Relaxed point defects in ErTiO3Cl (C2/m)

Each is one defect in a periodic cell, named by the atoms that it adds and removes. Nearby atoms may have rearranged, and its site needn't be the most stable one. Unless it was free, the lattice is the bulk crystal's, which may come from another functional.

One O vacancy (Cl10Er10O29Ti10, charge +2), loosely relaxed in r2SCAN:
59
Lattice="2.8124 0 -9.2832 9.7645 0 0.0246 4.8823 -9.6493 0.0123" pbc="T T T"
Cl 16.067 -9.648 -8.446
Cl 6.308 -5.786 -8.383
Cl 11.189 -3.86 -8.371
Cl 11.131 -7.871 -8.27
Cl 6.247 -1.777 -8.284
Er 4.081 0.001 -7.693
Er 14.208 -7.678 -7.365
Er 9.309 -5.791 -7.373
Er 4.427 -3.855 -7.384
Er 9.327 -1.968 -7.379
O 8.43 -7.721 -6.984
O 13.337 -5.778 -6.961
O 8.457 -3.868 -6.974
O 3.549 -1.927 -6.996
O 8.521 0.001 -6.969
O 5.901 -7.743 -5.783
O 10.759 -5.805 -5.773
O 5.878 -3.842 -5.786
O 10.783 -1.904 -5.771
O 8.288 -9.647 -5.256
Ti 7.677 -7.675 -5.279
Ti 12.525 -5.779 -5.28
Ti 7.643 -3.861 -5.293
Ti 2.795 -1.965 -5.293
O 8.163 -1.942 -5.251
Ti 12.88 -9.646 -5.188
O 13.044 -7.704 -5.238
O 8.138 -5.793 -5.233
O 13.019 -3.852 -5.22
O 9.354 -7.724 -3.969
O 4.5 -5.771 -4.015
O 9.381 -3.879 -4.002
O 4.471 -1.923 -3.982
O 9.416 0.001 -4.038
Ti 14.758 -7.611 -3.933
Ti 9.844 -5.81 -3.928
Ti 4.961 -3.844 -3.94
Ti 9.876 -2.043 -3.946
Ti 4.765 -0.002 -3.85
O 6.633 0 -3.824
O 6.745 -7.678 -3.437
O 11.613 -5.796 -3.437
O 6.73 -3.85 -3.45
O 11.629 -1.969 -3.426
O 13.82 -7.746 -2.315
O 8.999 -5.772 -2.26
O 4.116 -3.876 -2.273
O 8.937 -1.902 -2.329
O 8.949 -9.647 -2.189
Er 8.048 0 -1.968
Er 8.137 -7.654 -1.781
Er 13.037 -5.8 -1.824
Er 8.155 -3.847 -1.838
Er 3.257 -1.994 -1.796
Cl 1.299 -0.001 -1.035
Cl 11.088 -7.747 -0.864
Cl 6.205 -1.9 -0.877
Cl 6.254 -5.807 -0.849
Cl 11.136 -3.841 -0.837

One Er vacancy (Cl10Er9O30Ti10, charge -3), loosely relaxed in r2SCAN:
59
Lattice="2.8124 0 -9.2832 9.7645 0 0.0246 4.8823 -9.6493 0.0123" pbc="T T T"
Cl 11.275 -7.551 -8.437
Cl 6.31 -5.816 -8.409
Cl 11.192 -3.832 -8.396
Cl 6.39 -2.099 -8.45
Cl 11.124 -0.001 -8.404
Er 14.151 -7.728 -7.364
Er 9.308 -5.88 -7.366
Er 4.429 -3.772 -7.379
Er 9.266 -1.921 -7.377
O 8.511 -3.897 -6.956
O 3.539 -1.934 -6.96
O 8.442 0 -6.972
O 8.423 -7.719 -6.949
O 13.392 -5.753 -6.943
O 5.844 -7.745 -5.808
O 10.767 -5.776 -5.786
O 5.884 -3.874 -5.799
O 10.726 -1.906 -5.796
O 5.869 -0.001 -5.715
Ti 7.683 -7.805 -5.369
Ti 2.801 -1.845 -5.379
Ti 12.471 -9.648 -5.263
Ti 12.549 -5.759 -5.275
Ti 7.666 -3.888 -5.29
O 12.988 -7.707 -5.235
O 8.135 -5.783 -5.214
O 13.019 -3.866 -5.2
O 8.105 -1.942 -5.248
O 3.112 -0.001 -4.996
O 9.362 -7.722 -4.015
Ti 14.728 -7.726 -3.967
O 4.455 -5.78 -4.015
Ti 9.796 -5.817 -3.964
O 9.337 -3.871 -4.004
Ti 4.916 -3.842 -3.974
O 4.482 -1.93 -4.027
Ti 9.845 -1.933 -3.978
Ti 4.957 -0.006 -4.025
O 9.387 -0.001 -3.993
O 6.699 -3.864 -3.454
O 11.627 -9.648 -3.401
O 6.686 -7.62 -3.445
O 11.579 -5.788 -3.441
O 11.568 -2.031 -3.432
O 13.864 -7.698 -2.281
O 8.966 -5.814 -2.285
O 4.085 -3.838 -2.297
O 8.98 -1.95 -2.293
O 4.165 -0.001 -2.264
Er 8.129 -7.774 -1.869
Er 13.041 -5.782 -1.875
Er 8.163 -3.868 -1.889
Er 3.247 -1.877 -1.882
Er 8.236 0.001 -1.854
Cl 11.166 -7.708 -0.883
Cl 6.219 -5.736 -0.871
Cl 11.102 -3.912 -0.855
Cl 6.287 -1.941 -0.898
Cl 1.387 -0.001 -0.948

One Er vacancy (Cl10Er9O30Ti10, charge -2, atomic moments summing to 0.8 μB), loosely relaxed in r2SCAN:
59
Lattice="2.8124 0 -9.2832 9.7645 0 0.0246 4.8823 -9.6493 0.0123" pbc="T T T"
Cl 11.245 -7.58 -8.418
Cl 6.329 -5.825 -8.398
Cl 11.206 -3.828 -8.385
Cl 6.364 -2.075 -8.432
Cl 11.156 0.001 -8.395
Er 14.151 -7.733 -7.373
Er 9.339 -5.849 -7.392
Er 4.457 -3.801 -7.401
Er 9.268 -1.918 -7.387
O 8.514 -3.896 -6.96
O 8.453 -0.001 -6.973
O 8.418 -7.707 -6.93
O 13.393 -5.755 -6.948
O 3.532 -1.947 -6.94
O 5.848 -7.737 -5.801
O 10.765 -5.779 -5.794
O 5.884 -3.873 -5.806
O 10.729 -1.913 -5.789
O 10.757 -9.648 -5.706
Ti 12.485 -9.647 -5.275
Ti 7.66 -7.775 -5.326
Ti 12.544 -5.77 -5.283
Ti 7.663 -3.876 -5.295
Ti 2.778 -1.872 -5.341
O 12.993 -7.707 -5.236
O 8.129 -5.792 -5.229
O 13.011 -3.861 -5.214
O 8.109 -1.943 -5.25
O 8.002 -9.648 -5.03
O 9.355 -7.726 -4.016
Ti 14.706 -7.722 -3.958
O 4.455 -5.775 -4.023
Ti 9.805 -5.817 -3.966
O 9.336 -3.875 -4.01
Ti 4.925 -3.843 -3.976
O 4.472 -1.926 -4.031
Ti 9.825 -1.938 -3.97
Ti 4.99 -0.007 -4.029
O 9.376 -0.001 -3.993
O 11.585 -5.786 -3.45
O 6.704 -3.863 -3.461
O 6.682 -7.64 -3.436
O 11.565 -2.009 -3.424
O 6.744 0 -3.405
O 13.859 -7.701 -2.277
O 8.973 -5.805 -2.292
O 4.091 -3.844 -2.304
O 8.976 -1.947 -2.29
O 4.139 -0.001 -2.285
Er 8.14 -7.755 -1.854
Er 13.041 -5.784 -1.872
Er 8.16 -3.864 -1.883
Er 3.257 -1.896 -1.865
Er 8.226 0 -1.839
Cl 1.383 -0.001 -0.971
Cl 11.147 -7.711 -0.882
Cl 6.235 -5.742 -0.874
Cl 11.114 -3.91 -0.861
Cl 6.266 -1.934 -0.894

One Ti vacancy (Cl10Er10O30Ti9, charge -4), loosely relaxed in r2SCAN:
59
Lattice="2.8124 0 -9.2832 9.7645 0 0.0246 4.8823 -9.6493 0.0123" pbc="T T T"
Cl 11.174 -7.644 -8.433
Cl 6.341 -5.777 -8.401
Cl 11.226 -3.874 -8.389
Cl 6.292 -2.009 -8.443
Cl 11.216 -0.002 -8.352
Er 9.284 -5.764 -7.354
Er 4.398 -3.888 -7.366
Er 4.361 -0.001 -7.379
Er 14.184 -7.771 -7.301
Er 9.305 -1.883 -7.31
O 8.477 -7.683 -6.966
O 13.339 -5.824 -6.98
O 8.457 -3.83 -6.993
O 3.598 -1.967 -6.974
O 8.531 -0.003 -6.945
O 5.897 -0.002 -6.049
O 5.876 -7.617 -5.778
O 10.746 -5.776 -5.801
O 5.863 -3.877 -5.815
O 10.762 -2.038 -5.763
O 2.998 0.001 -5.428
Ti 12.522 -5.811 -5.266
O 8.109 -5.727 -5.28
O 12.99 -3.924 -5.266
Ti 7.639 -3.836 -5.28
Ti 7.707 -7.781 -5.239
O 12.997 -7.721 -5.226
Ti 2.828 -1.862 -5.247
O 8.117 -1.932 -5.238
Ti 7.424 -0.002 -5.203
Ti 14.707 -7.754 -3.977
O 9.232 -7.605 -4.029
O 4.428 -5.799 -4.01
Ti 9.763 -5.827 -3.967
O 9.312 -3.854 -3.997
Ti 4.882 -3.831 -3.979
O 4.351 -2.051 -4.04
Ti 9.828 -1.905 -3.989
O 9.502 -0.002 -4.001
O 11.579 -5.807 -3.457
O 6.698 -3.846 -3.471
O 6.891 -0.003 -3.489
O 6.7 -7.75 -3.449
O 11.584 -1.896 -3.434
O 13.886 -7.716 -2.268
O 4.153 -3.886 -2.251
O 9.005 -1.936 -2.28
O 9.034 -5.768 -2.239
Er 3.38 -1.828 -1.952
Er 8.261 -7.826 -1.943
Er 13.046 -5.796 -1.908
Er 8.164 -3.856 -1.922
O 4.138 -0.002 -1.878
Er 8.163 -0.002 -1.907
Cl 6.268 -5.766 -0.868
Cl 11.15 -3.885 -0.859
Cl 1.296 -0.001 -0.87
Cl 11.207 -7.689 -0.805
Cl 6.327 -1.965 -0.815

One Ti vacancy (Cl10Er10O30Ti9, charge -3, atomic moments summing to 0.8 μB), loosely relaxed in r2SCAN:
59
Lattice="2.8124 0 -9.2832 9.7645 0 0.0246 4.8823 -9.6493 0.0123" pbc="T T T"
Cl 11.191 -7.626 -8.414
Cl 6.341 -5.802 -8.416
Cl 11.226 -3.85 -8.404
Cl 6.308 -2.026 -8.427
Cl 11.256 -0.002 -8.402
Er 9.288 -5.762 -7.36
Er 4.403 -3.89 -7.373
Er 4.365 -0.001 -7.386
Er 14.197 -7.769 -7.312
Er 9.32 -1.885 -7.323
O 13.342 -5.824 -6.983
O 8.46 -3.829 -6.995
O 3.613 -1.966 -6.951
O 8.491 -7.684 -6.943
O 8.542 -0.003 -6.947
O 5.909 -0.001 -6.053
O 5.887 -7.648 -5.776
O 10.742 -5.768 -5.798
O 5.86 -3.885 -5.811
O 10.773 -2.007 -5.762
O 7.913 -9.647 -5.378
Ti 12.526 -5.81 -5.278
O 8.117 -5.729 -5.277
O 12.999 -3.924 -5.264
Ti 7.642 -3.837 -5.291
Ti 7.709 -7.781 -5.228
O 13.002 -7.721 -5.233
Ti 2.832 -1.858 -5.236
O 8.121 -1.932 -5.244
Ti 7.433 -0.001 -5.206
Ti 14.702 -7.754 -3.984
O 9.22 -7.582 -3.958
O 4.423 -5.816 -4.018
Ti 9.777 -5.798 -3.982
Ti 4.894 -3.86 -3.994
O 9.307 -3.837 -4.005
O 4.338 -2.073 -3.969
Ti 9.824 -1.906 -3.997
O 9.478 -0.003 -3.994
O 11.578 -5.805 -3.464
O 6.696 -3.849 -3.478
O 6.837 -0.004 -3.497
O 6.697 -7.703 -3.438
O 11.581 -1.943 -3.423
O 13.904 -7.729 -2.261
O 9.023 -1.924 -2.274
O 9.036 -5.706 -2.233
O 4.153 -3.949 -2.245
Er 8.199 -7.635 -1.928
Er 13.023 -5.845 -1.899
Er 8.142 -3.809 -1.914
Er 3.319 -2.018 -1.938
Er 8.146 -0.003 -1.937
O 4.037 -0.002 -1.827
Cl 6.27 -5.774 -0.88
Cl 11.153 -3.878 -0.871
Cl 6.275 -1.934 -0.86
Cl 1.48 -0.001 -0.915
Cl 11.156 -7.72 -0.848

One interstitial O atom (Cl10Er10O31Ti10, charge -2), loosely relaxed in r2SCAN:
61
Lattice="2.8124 0 -9.2832 9.7645 0 0.0246 4.8823 -9.6493 0.0123" pbc="T T T"
O 9.306 -7.716 -9.1
Cl 16.139 -9.597 -8.361
Cl 6.373 -5.838 -8.385
Cl 11.26 -3.832 -8.414
Cl 6.377 -1.952 -8.425
Cl 11.699 -7.722 -8.181
Er 9.359 -9.406 -7.642
Er 9.354 -6.03 -7.637
Er 14.256 -7.717 -7.353
Er 4.394 -3.781 -7.381
Er 9.28 -2.006 -7.37
O 8.528 -4.003 -6.972
O 3.647 -1.782 -6.982
O 13.449 -5.753 -6.91
O 8.571 -0.034 -6.92
O 8.524 -7.721 -6.7
O 10.724 -9.636 -5.83
O 10.726 -5.799 -5.83
O 5.877 -3.864 -5.848
O 10.761 -1.922 -5.833
O 5.869 -7.716 -5.723
Ti 12.475 -5.773 -5.309
Ti 7.662 -3.927 -5.331
O 13.002 -3.812 -5.286
O 8.119 -1.974 -5.3
Ti 2.783 -1.846 -5.34
Ti 7.591 -0.003 -5.322
O 12.963 -7.717 -5.22
Ti 7.63 -7.711 -5.116
O 8.006 -9.638 -5.022
O 8.009 -5.794 -5.03
O 9.438 -7.718 -4.086
Ti 14.659 -7.725 -3.951
O 4.442 -5.781 -4.024
O 9.337 -3.889 -3.998
Ti 4.917 -3.839 -4.026
Ti 9.8 -1.96 -4.014
O 4.456 -1.897 -4.01
O 9.324 -0.006 -4.012
Ti 9.766 -9.59 -3.912
Ti 9.766 -5.851 -3.911
O 11.57 -5.764 -3.46
O 6.677 -3.778 -3.502
O 11.558 -2.012 -3.487
O 6.688 -0.02 -3.472
O 6.646 -7.719 -3.339
O 4.047 -3.838 -2.373
O 8.926 -1.947 -2.362
O 8.891 -9.55 -2.245
O 13.891 -7.717 -2.245
O 8.891 -5.885 -2.244
Er 3.274 -1.913 -1.955
Er 13.05 -5.784 -1.887
Er 8.155 -3.873 -1.941
Er 8.165 -0.001 -1.899
Er 7.776 -7.716 -1.504
Cl 6.125 -5.237 -0.965
Cl 1.246 -0.549 -0.981
Cl 11.25 -7.716 -0.891
Cl 6.275 -1.819 -0.865
Cl 11.16 -3.968 -0.85

One interstitial O atom (Cl10Er10O31Ti10, charge -1, atomic moments summing to 0.8 μB), relaxed in r2SCAN:
61
Lattice="2.8124 0 -9.2832 9.7645 0 0.0246 4.8823 -9.6493 0.0123" pbc="T T T"
O 9.538 -7.685 -9.081
Cl 16.127 -9.59 -8.356
Cl 6.357 -5.846 -8.376
Cl 11.236 -3.858 -8.404
Cl 6.357 -1.941 -8.414
Cl 11.577 -7.778 -8.163
Er 9.33 -9.525 -7.519
Er 9.317 -5.905 -7.51
Er 4.394 -3.816 -7.395
Er 9.28 -1.971 -7.383
Er 14.249 -7.718 -7.338
O 8.502 -3.939 -6.976
O 3.625 -1.842 -6.988
O 13.407 -5.775 -6.929
O 8.541 -0.016 -6.928
O 8.482 -7.722 -6.79
O 10.729 -9.647 -5.81
O 10.729 -5.796 -5.816
O 5.866 -3.87 -5.843
O 10.749 -1.919 -5.828
O 5.869 -7.716 -5.729
Ti 12.496 -5.776 -5.295
Ti 7.642 -3.899 -5.319
O 12.995 -3.833 -5.274
O 8.113 -1.954 -5.282
Ti 2.762 -1.872 -5.331
Ti 7.615 -0.002 -5.302
Ti 7.636 -7.712 -5.165
O 12.979 -7.717 -5.212
O 8.051 -9.643 -5.118
O 8.054 -5.79 -5.128
O 9.384 -7.717 -4.044
O 4.441 -5.786 -4.022
O 9.33 -3.88 -4.01
Ti 4.909 -3.843 -4.017
Ti 9.794 -1.956 -4.001
O 4.449 -1.905 -4.024
O 9.326 0 -4.005
Ti 9.786 -9.621 -3.941
Ti 14.671 -7.724 -3.932
Ti 9.785 -5.822 -3.941
O 11.572 -5.776 -3.457
O 6.677 -3.799 -3.501
O 11.56 -1.987 -3.486
O 6.691 -0.007 -3.467
O 6.673 -7.717 -3.357
O 4.04 -3.835 -2.37
O 8.927 -1.947 -2.351
O 8.925 -9.592 -2.263
O 8.92 -5.84 -2.262
O 13.894 -7.716 -2.231
Er 13.046 -5.777 -1.873
Er 8.13 -3.864 -1.919
Er 3.253 -1.918 -1.931
Er 8.162 -0.006 -1.884
Er 7.991 -7.717 -1.672
Cl 6.095 -5.32 -0.951
Cl 1.233 -0.443 -0.962
Cl 11.193 -7.71 -0.882
Cl 11.149 -3.937 -0.857
Cl 6.268 -1.844 -0.87

One interstitial Cl atom (Cl11Er10O30Ti10, charge +1), loosely relaxed in r2SCAN:
61
Lattice="2.8124 0 -9.2832 9.7645 0 0.0246 4.8823 -9.6493 0.0123" pbc="T T T"
Cl 11.115 -7.833 -8.468
Cl 6.362 -5.862 -8.403
Cl 11.246 -3.803 -8.383
Cl 6.499 -2.157 -8.298
Cl 11.14 -0.047 -8.346
Er 14.162 -7.729 -7.415
Er 9.325 -5.783 -7.412
Er 4.46 -3.869 -7.388
Er 9.305 -1.93 -7.36
Er 9.308 -9.644 -7.238
O 13.327 -9.648 -6.963
O 8.469 -7.702 -6.966
O 13.353 -5.792 -6.986
O 8.541 -3.876 -6.922
O 3.63 -1.954 -6.903
O 5.88 -7.727 -5.848
O 10.761 -5.795 -5.81
O 5.899 -3.911 -5.786
O 5.878 -0.014 -5.767
O 10.766 -1.909 -5.744
Ti 7.696 -7.672 -5.281
O 13.009 -7.714 -5.268
Ti 12.534 -5.782 -5.306
Ti 7.681 -3.837 -5.275
Ti 2.772 -1.957 -5.261
Ti 7.654 -0.007 -5.294
O 8.125 -9.64 -5.216
O 8.144 -5.775 -5.223
O 13.01 -3.877 -5.205
O 8.126 -1.916 -5.226
Ti 14.735 -7.694 -4.139
O 4.465 -5.824 -4.055
O 14.205 -9.601 -4.004
O 9.34 -7.7 -4.008
Ti 9.846 -5.749 -3.981
Ti 4.98 -3.884 -3.992
O 9.383 -3.828 -3.998
O 4.489 -1.948 -3.989
Ti 9.772 -9.644 -3.948
Ti 9.849 -1.891 -3.932
O 11.545 -9.595 -3.463
O 6.707 -7.633 -3.52
O 11.613 -5.809 -3.467
O 6.742 -3.851 -3.456
O 11.606 -1.91 -3.384
O 8.905 -9.625 -2.285
O 9.044 -5.754 -2.293
O 4.169 -3.918 -2.304
O 8.964 -1.882 -2.272
O 13.96 -7.664 -2.21
Er 8.181 -7.636 -1.927
Er 8.197 -3.841 -1.863
Er 3.418 -1.993 -1.874
Er 7.942 -0.063 -1.862
Er 13.007 -5.742 -1.847
Cl 5.402 -8.721 -1.297
Cl 11.106 -7.703 -0.88
Cl 6.319 -5.668 -0.879
Cl 11.186 -3.972 -0.857
Cl 6.238 -1.941 -0.902
Cl 1.466 -0.898 -0.414

One interstitial Cl atom (Cl11Er10O30Ti10, charge -1), loosely relaxed in r2SCAN:
61
Lattice="2.8124 0 -9.2832 9.7645 0 0.0246 4.8823 -9.6493 0.0123" pbc="T T T"
Cl 11.321 -3.743 -8.358
Cl 6.435 -2.039 -8.369
Cl 16.089 -9.598 -8.308
Cl 11.448 -7.721 -8.286
Cl 6.324 -5.834 -8.33
Er 9.321 -9.597 -7.461
Er 9.317 -5.839 -7.459
Er 14.187 -7.717 -7.356
Er 4.411 -3.832 -7.405
Er 9.295 -1.955 -7.394
O 8.494 -0.017 -6.954
O 13.375 -5.77 -6.942
O 8.547 -3.911 -6.923
O 3.664 -1.875 -6.935
O 8.604 -7.72 -6.755
O 5.888 -7.717 -5.777
O 10.739 -5.781 -5.793
O 5.882 -3.876 -5.828
O 10.766 -1.907 -5.815
O 5.858 -0.006 -5.806
Ti 12.52 -5.77 -5.286
Ti 7.655 -3.883 -5.288
O 12.998 -3.845 -5.252
Ti 2.774 -1.89 -5.298
O 8.115 -1.941 -5.267
Ti 7.639 -0.006 -5.299
Ti 7.646 -7.71 -5.195
O 12.993 -7.719 -5.247
O 8.076 -9.647 -5.143
O 8.078 -5.788 -5.149
O 4.472 -5.786 -4.057
O 9.361 -7.717 -3.957
Ti 14.691 -7.726 -3.973
Ti 9.812 -5.796 -3.955
Ti 4.937 -3.859 -4.023
O 9.362 -3.868 -4.021
O 4.481 -1.918 -4.032
Ti 9.82 -1.941 -4.01
Ti 4.929 0 -3.967
O 9.354 0 -4.045
O 11.588 -9.641 -3.451
O 6.702 -3.816 -3.478
O 11.584 -1.974 -3.465
O 6.684 -7.719 -3.382
O 11.588 -5.794 -3.449
O 4.044 -3.864 -2.391
O 8.923 -1.921 -2.38
O 8.927 -9.647 -2.273
O 13.813 -7.718 -2.341
O 8.925 -5.785 -2.275
Er 13.055 -9.645 -1.862
Er 13.057 -5.789 -1.862
Er 8.169 -3.826 -1.884
Er 3.293 -1.96 -1.899
Er 8.168 -7.717 -1.809
Cl 11.173 -7.719 -0.879
Cl 11.153 -4.084 -0.853
Cl 6.273 -1.69 -0.867
Cl 6.092 -4.869 -0.704
Cl 1.213 -0.92 -0.721
Cl 5.964 -7.717 -0.255

One interstitial Er atom (Cl10Er11O30Ti10, charge +3), loosely relaxed in r2SCAN:
61
Lattice="2.8124 0 -9.2832 9.7645 0 0.0246 4.8823 -9.6493 0.0123" pbc="T T T"
Er 12.554 -5.791 -9.252
Cl 11.15 -7.787 -8.402
Cl 6.324 -5.787 -8.411
Cl 11.148 -3.792 -8.402
Cl 6.322 -1.895 -8.38
Cl 11.203 -0.03 -8.369
Er 9.239 -1.894 -7.375
Er 4.357 -0.032 -7.387
Er 14.322 -7.812 -7.274
Er 9.164 -5.787 -7.336
Er 4.554 -3.766 -7.297
O 13.301 -5.791 -7.199
O 13.314 -9.635 -6.956
O 8.449 -7.738 -6.956
O 8.45 -3.837 -6.956
O 3.55 -1.94 -6.979
O 10.73 -9.62 -5.787
O 5.903 -7.705 -5.77
O 10.727 -5.791 -5.777
O 5.902 -3.868 -5.771
O 10.729 -1.95 -5.788
Ti 7.668 -7.721 -5.269
O 13.026 -7.676 -5.289
Ti 12.502 -5.783 -5.268
O 13.025 -3.9 -5.288
Ti 7.667 -3.84 -5.27
Ti 2.733 -1.904 -5.297
Ti 7.616 -0.007 -5.285
O 8.127 -5.786 -5.225
O 8.105 -1.919 -5.223
O 3.222 -0.005 -5.233
Ti 14.659 -7.731 -3.964
O 4.435 -5.791 -4.028
Ti 9.817 -5.793 -3.965
Ti 4.894 -3.862 -3.99
O 4.458 -1.927 -4.037
Ti 9.83 -1.913 -3.963
Ti 4.948 -0.029 -3.975
O 9.339 -0.002 -4.024
O 9.301 -7.68 -3.948
O 9.301 -3.895 -3.949
O 6.66 -7.714 -3.487
O 11.6 -5.787 -3.467
O 6.659 -3.867 -3.488
O 11.598 -9.621 -3.447
O 11.597 -1.96 -3.447
O 9.015 -9.645 -2.28
O 13.879 -7.734 -2.274
O 4.115 -3.844 -2.299
O 9.017 -1.933 -2.278
O 9.031 -5.786 -2.05
Er 8.015 -7.82 -1.968
Er 8.01 -3.754 -1.97
Er 13.148 -5.789 -1.892
Er 3.32 -1.902 -1.883
Er 8.204 -0.029 -1.871
Cl 6.242 -1.896 -0.878
Cl 1.36 -0.034 -0.891
Cl 11.182 -7.761 -0.83
Cl 6.273 -5.789 -0.843
Cl 11.178 -3.818 -0.827

One interstitial Er atom (Cl10Er11O30Ti10, charge +2, atomic moments summing to 0.9 μB), loosely relaxed in r2SCAN:
61
Lattice="2.8124 0 -9.2832 9.7645 0 0.0246 4.8823 -9.6493 0.0123" pbc="T T T"
Er 12.56 -5.793 -9.255
Cl 11.147 -7.783 -8.405
Cl 6.326 -5.786 -8.417
Cl 11.148 -3.794 -8.406
Cl 6.318 -1.897 -8.385
Cl 11.201 -0.028 -8.373
Er 9.245 -1.891 -7.361
Er 4.355 -0.032 -7.379
Er 14.314 -7.805 -7.263
Er 9.162 -5.787 -7.32
Er 4.546 -3.77 -7.29
O 13.319 -5.79 -7.227
O 13.314 -9.639 -6.975
O 8.446 -7.739 -6.958
O 8.446 -3.832 -6.961
O 3.553 -1.935 -6.997
O 10.728 -9.615 -5.791
O 5.906 -7.716 -5.769
O 10.718 -5.788 -5.789
O 5.905 -3.853 -5.773
O 10.731 -1.955 -5.786
Ti 12.5 -9.631 -5.272
Ti 7.672 -7.727 -5.261
O 13.039 -7.703 -5.292
Ti 12.492 -5.783 -5.251
O 13.04 -3.874 -5.3
Ti 7.671 -3.833 -5.266
Ti 2.74 -1.929 -5.292
O 8.104 -5.785 -5.23
O 8.105 -1.915 -5.228
O 3.222 -0.008 -5.248
Ti 14.657 -7.74 -3.968
O 4.459 -5.792 -4.025
Ti 9.829 -5.793 -3.979
Ti 4.889 -3.853 -3.998
O 4.458 -1.922 -4.024
Ti 9.828 -1.941 -3.963
Ti 4.942 -0.001 -3.981
O 9.339 -0.009 -4.019
O 9.286 -7.707 -3.936
O 9.288 -3.869 -3.944
O 6.658 -7.728 -3.485
O 6.656 -3.856 -3.49
O 11.596 -9.618 -3.449
O 11.609 -5.788 -3.45
O 11.599 -1.964 -3.444
O 9.011 -9.647 -2.262
O 13.883 -7.741 -2.271
O 4.117 -3.842 -2.299
O 9.016 -1.931 -2.259
Er 8.022 -7.812 -1.972
O 9.012 -5.786 -2.015
Er 8.016 -3.766 -1.978
Er 13.156 -5.792 -1.91
Er 3.325 -1.9 -1.893
Er 8.198 -0.031 -1.885
Cl 6.246 -1.899 -0.874
Cl 1.364 -0.034 -0.887
Cl 11.182 -7.768 -0.826
Cl 6.257 -5.787 -0.837
Cl 11.181 -3.811 -0.826

One interstitial Ti atom (Cl10Er10O30Ti11, charge +4), loosely relaxed in r2SCAN:
61
Lattice="2.8124 0 -9.2832 9.7645 0 0.0246 4.8823 -9.6493 0.0123" pbc="T T T"
Cl 11.187 -7.586 -8.437
Cl 11.188 -3.992 -8.435
Cl 6.313 -1.911 -8.389
Cl 11.194 -0.014 -8.377
Cl 6.422 -5.788 -8.333
O 13.324 -5.79 -7.576
Er 9.131 -5.788 -7.422
Er 9.253 -1.879 -7.375
Er 4.371 -0.047 -7.388
Er 14.323 -7.797 -7.316
Er 4.556 -3.78 -7.339
O 13.305 -9.621 -6.961
O 3.543 -1.954 -6.983
O 8.493 -7.752 -6.94
O 8.494 -3.825 -6.94
O 10.731 -9.598 -5.786
O 5.902 -7.707 -5.777
O 10.723 -5.793 -5.775
O 5.902 -3.865 -5.778
O 10.731 -1.974 -5.786
Ti 7.657 -7.734 -5.277
O 13.044 -7.621 -5.329
O 8.113 -5.787 -5.267
O 13.045 -3.958 -5.329
Ti 7.658 -3.832 -5.277
Ti 2.732 -1.904 -5.302
Ti 7.615 -0.01 -5.291
O 8.101 -1.912 -5.219
O 3.219 -0.013 -5.228
Ti 12.502 -5.786 -5.065
Ti 9.816 -5.791 -4.146
Ti 14.669 -7.744 -3.957
O 4.45 -5.79 -3.985
Ti 4.904 -3.843 -3.983
O 4.46 -1.917 -4.046
Ti 9.829 -1.915 -3.958
Ti 4.948 -0.023 -3.97
O 9.342 -0.013 -4.031
O 9.279 -7.625 -3.905
O 9.281 -3.95 -3.906
O 6.66 -7.715 -3.483
O 6.66 -3.866 -3.483
O 11.596 -9.602 -3.449
O 11.601 -5.785 -3.439
O 11.595 -1.978 -3.45
O 9.021 -9.624 -2.276
O 13.837 -7.753 -2.291
O 4.072 -3.824 -2.318
O 9.022 -1.954 -2.274
Er 8.005 -7.799 -1.921
Er 8.003 -3.778 -1.92
Er 3.309 -1.88 -1.885
Er 8.191 -0.048 -1.872
Er 13.211 -5.789 -1.804
O 9.014 -5.787 -1.691
Cl 6.148 -5.79 -0.922
Cl 6.251 -1.912 -0.87
Cl 1.368 -0.02 -0.882
Cl 11.141 -7.588 -0.804
Cl 11.142 -3.989 -0.8
Ti 9.757 -5.789 0.017

One interstitial Ti atom (Cl10Er10O30Ti11, charge +3, atomic moments summing to 0.9 μB), relaxed in r2SCAN:
61
Lattice="2.8124 0 -9.2832 9.7645 0 0.0246 4.8823 -9.6493 0.0123" pbc="T T T"
Cl 11.16 -7.658 -8.437
Cl 11.159 -3.92 -8.434
Cl 6.321 -1.905 -8.38
Cl 11.203 -0.021 -8.368
Cl 6.41 -5.788 -8.341
O 13.29 -5.789 -7.471
Er 9.169 -5.788 -7.413
Er 9.262 -1.897 -7.381
Er 4.38 -0.03 -7.393
Er 14.299 -7.781 -7.321
Er 4.533 -3.796 -7.345
O 13.322 -9.632 -6.954
O 3.558 -1.943 -6.976
O 8.481 -7.739 -6.938
O 8.482 -3.838 -6.939
O 10.734 -9.607 -5.786
O 5.897 -7.703 -5.782
O 10.709 -5.794 -5.758
O 5.898 -3.87 -5.782
O 10.733 -1.965 -5.787
Ti 7.654 -7.725 -5.274
O 13.033 -7.64 -5.319
O 13.033 -3.939 -5.319
Ti 7.655 -3.84 -5.274
Ti 2.737 -1.903 -5.305
Ti 7.62 -0.011 -5.293
O 8.119 -5.787 -5.234
O 8.104 -1.92 -5.217
O 3.222 -0.005 -5.227
Ti 12.502 -5.786 -5.135
Ti 9.82 -5.791 -4.083
Ti 14.672 -7.737 -3.96
O 4.446 -5.79 -4.018
Ti 4.908 -3.852 -3.986
O 4.458 -1.923 -4.047
Ti 9.825 -1.915 -3.955
Ti 4.944 -0.024 -3.967
O 9.34 -0.007 -4.031
O 9.293 -7.642 -3.916
O 9.295 -3.932 -3.916
O 6.664 -7.712 -3.478
O 11.619 -5.784 -3.464
O 6.664 -3.869 -3.478
O 11.594 -9.61 -3.448
O 11.593 -1.97 -3.449
O 9.005 -9.636 -2.282
O 13.848 -7.74 -2.293
O 4.083 -3.837 -2.319
O 9.006 -1.942 -2.281
Er 8.029 -7.784 -1.916
Er 8.028 -3.793 -1.916
Er 3.299 -1.899 -1.878
Er 8.182 -0.029 -1.865
O 9.042 -5.788 -1.79
Er 13.168 -5.789 -1.813
Cl 6.16 -5.79 -0.915
Cl 6.242 -1.905 -0.878
Cl 1.359 -0.025 -0.89
Cl 11.168 -7.655 -0.804
Cl 11.167 -3.919 -0.8
Ti 9.753 -5.788 0.02
